Relaxed surfaces of TlGaSe2 (C2/c)

Miller indices refer to the conventional cell with roughly a = 10.8 Å, b = 10.8 Å, c = 15.6 Å, beta = 100.0°. A slab's termination, or an adsorbate's site, needn't be the most stable one. Unless it was free, the lattice is the bulk crystal's, which may come from another functional.

A (001) slab (8 Ga, 16 Se and 8 Tl atoms), relaxed in r2SCAN+rVV10:
32
Lattice="7.6013 0 0 0.0042 7.6013 0 0 0 27.7863" pbc="T T F"
Se 6.538 1.932 7.18
Se 6.796 5.722 7.226
Tl 2.398 5.728 7.937
Tl 3.226 1.931 8.053
Ga 6.64 0.054 8.638
Ga 6.642 3.799 8.655
Se 4.649 3.914 10.046
Se 4.66 7.549 10.032
Se 1.009 3.904 10.076
Se 1.005 7.56 10.058
Ga 0.968 1.925 11.433
Ga 4.79 1.927 11.414
Tl 6.645 5.694 12.06
Tl 2.845 5.806 12.207
Se 2.88 1.873 12.88
Se 6.672 1.95 12.898
Se 0.933 5.651 14.888
Se 4.726 5.728 14.906
Tl 4.761 1.796 15.58
Tl 0.961 1.907 15.727
Ga 2.816 5.674 16.373
Ga 6.637 5.677 16.353
Se 6.601 0.042 17.729
Se 2.956 3.687 17.741
Se 6.597 3.697 17.711
Se 2.946 0.052 17.754
Ga 0.963 3.802 19.131
Ga 0.966 7.548 19.148
Tl 4.379 5.67 19.733
Tl 5.207 1.874 19.849
Se 0.809 1.879 20.56
Se 1.068 5.669 20.606

A (111) slab (16 Ga, 32 Se and 16 Tl atoms), relaxed in r2SCAN+rVV10:
64
Lattice="7.6013 0 0 -2.0839 18.1459 0 0 0 28.6354" pbc="T T F"
Tl 2.074 1.006 7.831
Ga 5.618 10.722 8.857
Se 0.041 11.837 8.887
Se 3.611 11.884 8.9
Se 5.478 8.41 9.053
Tl 1.836 14.649 9.179
Tl 6.448 5.221 9.385
Tl 1.905 9.06 9.494
Se 1.782 5.611 9.684
Se 0.052 2.214 9.791
Se 3.982 2.345 9.846
Se -0.079 16.997 10.115
Se 3.689 16.936 10.312
Ga 1.98 3.46 10.647
Ga 0.1 0.096 10.923
Ga 3.883 0.176 10.895
Ga -0.124 11.988 11.321
Ga 3.739 12.021 11.337
Ga 5.571 8.661 11.476
Se 1.796 13.273 12.044
Se -0.014 9.753 12.225
Se 5.62 13.206 12.222
Se 5.482 6.413 12.29
Se 3.588 9.801 12.258
Tl 1.893 6.804 12.484
Tl 5.826 2.991 12.606
Se 1.888 3.672 13.055
Se 0.004 0.245 13.312
Se 3.967 0.295 13.289
Tl 3.691 15.736 13.485
Ga 1.98 1.461 13.938
Tl -0.119 15.65 13.883
Ga 5.613 6.649 14.697
Tl 5.628 10.606 14.752
Tl 1.818 10.519 15.15
Se 3.626 7.814 15.347
Se -0.012 7.864 15.323
Se 5.705 4.438 15.58
Tl 1.767 5.119 16.03
Tl 5.7 1.305 16.151
Se 2.111 1.697 16.345
Se -0.111 13.05 16.414
Se 1.921 16.455 16.377
Se 5.523 16.503 16.411
Se 3.713 12.983 16.591
Ga -0.062 17.595 17.16
Ga 1.77 14.235 17.298
Ga 5.633 14.268 17.314
Ga 3.709 7.933 17.74
Ga -0.108 8.014 17.713
Ga 5.613 4.649 17.988
Se 1.82 9.32 18.324
Se 5.588 9.259 18.52
Se 3.611 5.765 18.789
Se -0.06 5.896 18.845
Se 5.811 2.499 18.951
Tl 3.604 17.196 19.141
Tl 1.145 2.889 19.25
Tl 3.673 11.607 19.456
Se 0.031 17.846 19.582
Se 1.898 14.371 19.736
Se 5.468 14.419 19.748
Ga -0.109 15.533 19.779
Tl 5.519 7.104 20.805

A (11-2) slab (16 Ga, 32 Se and 16 Tl atoms), relaxed in r2SCAN+rVV10:
64
Lattice="7.6013 0 0 -2.0714 20.1944 0 0 0 27.0144" pbc="T T F"
Se -0.098 13.837 7.507
Ga -0.096 11.541 7.739
Se 1.895 10.326 7.943
Se 5.498 10.353 7.961
Tl 1.814 3.302 8.158
Tl 3.701 13.121 8.155
Tl -0.155 7.787 8.633
Ga -0.106 14.003 9.928
Se 1.765 5.641 10.182
Se -0.139 2.288 10.317
Se 5.521 5.78 10.299
Se 0.059 16.355 10.33
Tl -0.882 19.534 10.292
Se 3.515 2.173 10.441
Ga 1.807 10.621 10.374
Ga 5.597 10.666 10.393
Se 3.759 19.109 10.616
Tl 3.358 16.117 10.673
Se 1.869 12.968 10.861
Se 5.502 13.021 10.855
Ga -0.196 4.538 11.113
Ga 3.685 4.46 11.114
Ga 5.546 1.163 11.276
Se -0.105 9.483 11.304
Se 3.707 9.664 11.468
Ga -0.043 16.515 12.74
Tl 5.586 7.32 13.241
Tl 1.661 1.868 13.271
Se 0.031 18.837 13.303
Tl 1.803 7.622 13.446
Se -0.024 4.758 13.512
Se 3.566 4.774 13.504
Se 1.964 15.42 13.511
Se 5.554 15.436 13.502
Tl 3.727 12.572 13.569
Se 5.499 1.357 13.712
Tl 3.869 18.326 13.744
Tl -0.057 12.874 13.773
Ga 5.573 3.679 14.275
Se 1.823 10.53 15.547
Se 5.635 10.711 15.71
Ga -0.016 19.031 15.738
Ga 1.845 15.734 15.9
Ga 5.726 15.657 15.901
Se 0.028 7.173 16.159
Se 3.661 7.227 16.154
Tl 2.172 4.077 16.342
Se 1.771 1.085 16.399
Ga -0.067 9.528 16.621
Ga 3.723 9.574 16.64
Se 2.015 18.022 16.574
Tl 6.412 0.66 16.722
Se 5.471 3.839 16.685
Se 0.009 14.414 16.716
Se 5.669 17.907 16.697
Se 3.765 14.554 16.832
Ga 5.636 6.191 17.086
Tl 5.685 12.407 18.381
Tl 1.829 7.073 18.86
Tl 3.716 16.893 18.856
Se 0.032 9.841 19.053
Se 3.635 9.869 19.071
Ga 5.626 8.653 19.276
Se 5.628 6.357 19.508

A (112) slab (24 Ga, 48 Se and 24 Tl atoms), relaxed in r2SCAN+rVV10 with the first 70 atoms held:
96
Lattice="7.6013 0 0 -2.0881 23.1131 0 0 0 34.4705" pbc="T T F"
Se 3.624 14.649 11.816
Se -0.024 14.68 11.853
Tl 3.686 22.768 12.039
Tl -0.089 22.763 12.248
Tl 1.814 17.395 12.336
Se 0.012 2.37 12.522
Se 3.965 2.401 12.559
Tl 5.761 5.19 12.707
Se 1.983 5.751 13.339
Ga 5.614 10.907 13.401
Ga 1.973 3.363 13.498
Se 5.691 8.505 13.574
Tl 1.688 8.935 14.061
Se -0.087 19.378 14.125
Ga -0.118 14.137 14.194
Ga 3.728 14.106 14.166
Se 3.687 19.343 14.212
Se 3.619 11.719 14.482
Se -0.021 11.757 14.513
Se 5.526 22.723 14.909
Se 1.886 22.76 14.94
Se 1.818 15.136 15.21
Ga 5.623 20.343 15.229
Se 5.592 15.102 15.298
Ga 1.776 20.374 15.257
Tl 5.905 2.431 15.362
Se 1.901 2.861 15.849
Ga 5.62 8.004 15.925
Ga 1.979 0.46 16.022
Se 5.61 5.616 16.084
Tl 1.832 6.177 16.715
Se -0.02 8.997 16.9
Se 3.628 8.966 16.864
Tl 3.69 17.085 17.087
Tl 5.594 11.716 17.175
Tl -0.085 17.08 17.295
Tl 1.819 11.712 17.383
Se 1.881 19.831 17.606
Se 5.529 19.8 17.57
Tl 3.677 22.62 17.755
Se 1.987 0.068 18.387
Ga 5.618 5.224 18.449
Ga -0.111 20.793 18.546
Se 5.696 2.822 18.622
Tl 1.692 3.252 19.109
Ga 3.733 8.423 19.213
Ga -0.114 8.453 19.241
Se -0.083 13.694 19.173
Se 3.691 13.66 19.26
Se 3.623 6.036 19.53
Se -0.017 6.073 19.561
Se 5.53 17.04 19.957
Se 1.89 17.077 19.988
Se 5.596 9.419 20.346
Se 1.822 9.453 20.258
Ga 1.781 14.69 20.305
Ga 5.627 14.66 20.277
Tl 3.821 19.861 20.41
Se -0.182 20.291 20.896
Ga 5.624 2.32 20.972
Ga -0.105 17.889 21.069
Se 3.526 23.045 21.131
Tl 1.836 0.493 21.763
Se -0.016 3.314 21.948
Se 3.633 3.282 21.912
Tl 3.695 11.401 22.135
Tl 5.598 6.033 22.223
Tl 1.823 6.028 22.431
Se 5.533 14.116 22.618
Se 1.885 14.147 22.654
Tl 2.096 4.613 7.566
Se 2.019 1.907 9.119
Se 5.776 1.776 9.265
Se 0.076 5.286 9.811
Se 4.012 5.362 9.89
Ga 0.086 2.895 10.157
Ga 3.909 2.96 10.196
Tl 6.496 8.206 10.365
Se 1.786 8.578 10.844
Ga 2.014 6.226 10.981
Se 5.53 11.292 11.007
Ga 5.617 13.561 11.445
Tl 1.898 11.76 11.617
Tl 3.611 17.037 22.853
Ga -0.108 15.235 23.025
Se -0.021 17.504 23.464
Ga 3.495 22.57 23.49
Se 3.723 20.219 23.627
Tl -0.987 20.59 24.105
Ga 3.688 2.723 24.275
Ga -0.09 2.788 24.313
Se 3.585 0.321 24.58
Se 7.521 0.398 24.66
Se 1.821 3.908 25.206
Se 5.578 3.776 25.351
Tl 5.501 1.071 26.905
